Relaxed surfaces of LuY9Co8Al6 (Pm)

Miller indices refer to the conventional cell with roughly a = 7.5 Å, b = 4.6 Å, c = 13.4 Å, beta = 90.1°. A slab's termination, or an adsorbate's site, needn't be the most stable one. Unless it was free, the lattice is the bulk crystal's, which may come from another functional.

A (10-2) slab (18 Al, 24 Co, 3 Lu and 27 Y atoms, net moment 1.4 μB), relaxed in r2SCAN with the first 24 atoms held:
72
Lattice="4.6321 0 0 0 20.163 0 0 0 29.0178" pbc="T T F"
Y 0 3.659 12.671
Y 0 14.018 12.782
Al 0 0.406 12.902
Lu 0 10.503 12.945
Y 2.316 8.405 12.95
Y 2.316 18.54 13.131
Co 2.316 5.409 13.363
Co 2.316 15.622 13.441
Co 2.316 1.04 14.033
Y 0 6.6 14.225
Co 2.316 11.153 14.172
Al 0 16.678 14.205
Al 2.316 3.439 14.836
Al 2.316 13.495 14.809
Co 0 19.015 14.866
Co 0 9.094 15.091
Co 0 4.265 15.387
Co 0 14.548 15.521
Y 0 1.512 15.71
Al 2.316 9.461 15.98
Y 0 11.64 16.022
Al 2.316 19.595 15.985
Y 2.316 16.206 16.195
Y 2.316 6.256 16.347
Y 0 20.148 7.652
Y 0 9.061 7.846
Lu 0 16.743 7.83
Al 0 5.998 8.037
Y 2.316 3.86 8.112
Y 2.316 14.305 8.132
Co 2.316 10.912 8.463
Co 2.316 1.151 8.736
Y 0 12.24 8.89
Co 2.316 6.661 8.994
Co 2.316 16.781 9.207
Al 0 2.234 9.32
Al 2.316 19.118 9.694
Co 0 14.862 9.761
Co 0 4.513 9.903
Al 2.316 9.006 9.91
Co 0 9.976 10.342
Co 0 0.01 10.425
Y 0 7.158 10.775
Al 2.316 5.075 10.945
Al 2.316 15.161 11.007
Y 0 17.29 11.006
Y 2.316 1.663 11.25
Y 2.316 11.877 11.17
Y 0 18.381 17.633
Y 2.316 2.675 17.834
Y 0 8.373 17.803
Lu 0 4.822 17.999
Al 0 14.972 17.971
Y 2.316 12.889 18.053
Co 2.316 10.012 18.455
Co 2.316 19.988 18.547
Co 2.316 15.49 19.032
Al 0 11.09 19.116
Co 2.316 5.472 19.29
Al 2.316 17.786 19.549
Y 0 1.19 19.663
Al 2.316 7.887 19.841
Co 0 13.399 19.896
Co 0 3.723 20.248
Co 0 18.838 20.314
Co 0 9.007 20.411
Al 2.316 3.5 20.819
Al 2.316 13.93 20.832
Y 0 16.211 20.801
Y 2.316 10.779 21.038
Y 0 6.063 21.054
Y 2.316 19.755 21.596

A (102) slab (18 Al, 24 Co, 3 Lu and 27 Y atoms, net moment 1.7 μB), relaxed in r2SCAN with the first 24 atoms held:
72
Lattice="4.6321 0 0 0 20.2278 0 0 0 28.8874" pbc="T T F"
Y 0 8.074 12.655
Y 0 17.884 12.738
Y 0 1.233 12.868
Al 0 11.327 12.874
Y 2.316 3.38 12.957
Y 2.316 13.36 13.105
Co 2.316 6.296 13.359
Co 2.316 16.275 13.407
Co 2.316 10.694 14.013
Lu 0 5.154 14.15
Co 2.316 0.519 14.153
Al 0 15.227 14.17
Al 2.316 8.292 14.824
Co 0 12.887 14.832
Al 2.316 18.404 14.771
Co 0 2.664 15.049
Co 0 7.452 15.294
Co 0 17.362 15.479
Y 0 10.23 15.684
Al 2.316 2.215 15.934
Y 0 0.039 15.972
Al 2.316 12.305 15.962
Y 2.316 5.409 16.232
Y 2.316 15.695 16.157
Y 0 11.674 7.591
Y 0 15.142 7.707
Y 0 2.605 7.849
Al 0 5.696 8.019
Y 2.316 7.844 8.112
Y 2.316 17.673 8.122
Co 2.316 0.724 8.491
Co 2.316 10.565 8.717
Lu 0 19.678 8.918
Co 2.316 5.025 8.99
Co 2.316 15.146 9.177
Al 0 9.475 9.32
Al 2.316 12.79 9.619
Co 0 17.083 9.732
Al 2.316 2.667 9.922
Co 0 7.189 9.888
Co 0 1.708 10.27
Co 0 11.726 10.378
Y 0 4.548 10.754
Al 2.316 6.626 10.941
Y 0 14.622 10.954
Al 2.316 16.744 10.978
Y 2.316 19.972 11.118
Y 2.316 10.079 11.224
Y 0 13.536 17.617
Y 0 3.312 17.752
Y 2.316 9.111 17.801
Y 0 6.915 17.937
Al 0 16.927 17.936
Y 2.316 19.011 18.016
Co 2.316 1.673 18.411
Co 2.316 11.895 18.485
Co 2.316 16.365 18.999
Al 0 0.594 19.066
Co 2.316 6.219 19.31
Lu 0 10.587 19.461
Al 2.316 14.064 19.593
Al 2.316 3.805 19.811
Co 0 18.507 19.857
Co 0 8.076 20.184
Co 0 13.01 20.257
Co 0 2.683 20.362
Al 2.316 8.263 20.74
Y 0 15.687 20.772
Al 2.316 17.949 20.787
Y 2.316 0.887 20.981
Y 0 5.657 21.012
Y 2.316 11.885 21.443

A (101) slab (12 Al, 16 Co, 2 Lu and 18 Y atoms, net moment 1.4 μB), relaxed in r2SCAN with the first 16 atoms held:
48
Lattice="4.6321 0 0 0 15.4078 0 0 0 28.3943" pbc="T T F"
Co 0 13.523 11.965
Y 2.316 11.286 12.189
Y 0 8.812 12.937
Co 2.316 7.073 13.046
Y 0 0.617 13.236
Co 0 3.406 13.294
Al 0 5.834 13.428
Al 2.316 2.488 14.173
Y 0 12.153 14.221
Al 2.316 8.643 15.028
Y 2.316 14.155 15.003
Co 2.316 11.06 15.204
Co 0 7.428 15.36
Y 2.316 5.631 15.459
Y 0 3.284 16.242
Co 2.316 1.374 16.33
Y 0 7.215 7.339
Y 2.316 9.995 8.337
Al 2.316 5.091 8.507
Co 2.316 7.399 8.766
Co 0 3.976 8.88
Y 2.316 2.164 8.991
Co 0 8.911 9.686
Co 2.316 13.013 9.891
Y 0 14.94 9.87
Lu 0 11.573 10.039
Y 0 6.363 10.396
Al 0 2.592 10.937
Al 2.316 8.429 10.908
Co 2.316 1.627 11.753
Y 2.316 4.421 11.852
Al 2.316 14.478 11.862
Co 0 12.728 16.729
Y 0 10.056 16.767
Lu 0 15.337 16.871
Al 2.316 12.271 17.427
Al 0 6.193 17.478
Y 2.316 8.086 18.145
Al 2.316 2.967 18.223
Co 2.316 5.362 18.381
Co 0 1.812 18.526
Y 2.316 0.253 19.23
Co 2.316 10.602 19.321
Y 0 12.449 19.427
Co 0 6.992 19.71
Y 0 4.198 19.832
Al 0 9.365 19.886
Al 2.316 6.511 20.549
